Relaxed surfaces of Sn2TeSe (Pmc21)

Miller indices refer to the conventional cell with roughly a = 4.3 Å, b = 4.7 Å, c = 12.2 Å. A slab's termination, or an adsorbate's site, needn't be the most stable one. Unless it was free, the lattice is the bulk crystal's, which may come from another functional.

A (010) slab (6 Se, 12 Sn and 6 Te atoms), relaxed in r2SCAN:
24
Lattice="4.2653 0 0 0 12.0073 0 0 0 29.8591" pbc="T T F"
Sn 0 11.054 7.581
Te 0 1.73 8.719
Sn 2.133 7.47 9.215
Se 2.133 10.224 9.157
Sn 2.133 1.352 10.729
Se 2.133 4.044 11.186
Te 0 7.541 11.21
Sn 0 10.508 11.991
Sn 0 4.43 12.932
Te 0 1.537 13.717
Se 2.133 10.041 13.723
Sn 2.133 7.339 14.134
Sn 2.133 1.336 15.725
Se 2.133 4.037 16.136
Te 0 7.54 16.142
Sn 0 10.433 16.927
Sn 0 4.504 17.868
Te 0 1.537 18.649
Se 2.133 10.047 18.673
Sn 2.133 7.355 19.13
Sn 2.133 1.466 20.644
Se 2.133 4.221 20.702
Te 0 7.734 21.14
Sn 0 5.05 22.278

A (112) slab (8 Se, 16 Sn and 8 Te atoms), relaxed in r2SCAN with the first 12 atoms held:
32
Lattice="6.4682 0 0 -0.843 13.6126 0 0 0 25.3262" pbc="T T F"
Sn 4.028 4.913 10.745
Te -0.059 1.206 11.133
Se 1.303 5.065 11.333
Sn 3.474 1.261 11.46
Sn 1.024 7.569 12.393
Te 4.558 7.267 12.529
Se -0.46 11.089 12.797
Sn 3.283 10.517 12.997
Sn 1.216 3.402 13.574
Te 2.753 13.308 13.961
Se 4.959 3.554 14.161
Sn -0.181 13.363 14.288
Se 6.333 0.158 7.348
Sn 3.563 0 7.465
Te 3.086 2.722 8.317
Sn 0.163 2.553 8.52
Sn 0.727 6.033 8.638
Se 4.492 6.508 8.565
Te 1.268 8.736 9.603
Sn -0.419 12.283 9.706
Sn 4.234 8.819 9.981
Se 2.344 12.574 9.998
Sn 0.091 9.481 15.096
Te 1.699 5.849 15.256
Sn 4.758 5.855 15.608
Se 2.843 9.688 15.554
Sn 4.58 2.005 16.442
Se 1.873 2.038 16.502
Sn 3.16 12.135 16.716
Te -0.39 11.792 16.83
Sn 1.539 4.322 17.805
Te 5.022 4.322 18.159

A (012) slab (6 Se, 12 Sn and 6 Te atoms), relaxed in r2SCAN with the first 8 atoms held:
24
Lattice="4.2653 0 0 0 15.4518 0 0 0 24.0839" pbc="T T F"
Te 0 11.207 10.919
Se 2.133 14.667 11.209
Sn 2.133 3.594 11.379
Sn 0 7.74 11.544
Sn 0 0.638 12.314
Sn 2.133 12.329 12.626
Te 0 5.03 12.832
Se 2.133 8.525 13.165
Te 0 8.144 6.983
Se 2.133 11.473 7.359
Sn 0 5.267 7.793
Sn 2.133 0.093 8.517
Sn 0 12.795 8.487
Sn 2.133 9.088 8.748
Te 0 1.993 9.021
Se 2.133 5.657 9.544
Te 0 14.099 14.517
Se 2.133 2.052 14.702
Sn 2.133 6.767 15.274
Sn 0 10.69 15.256
Sn 0 3.585 15.461
Sn 2.133 14.268 16.518
Te 0 8.138 16.735
Se 2.133 11.557 16.833
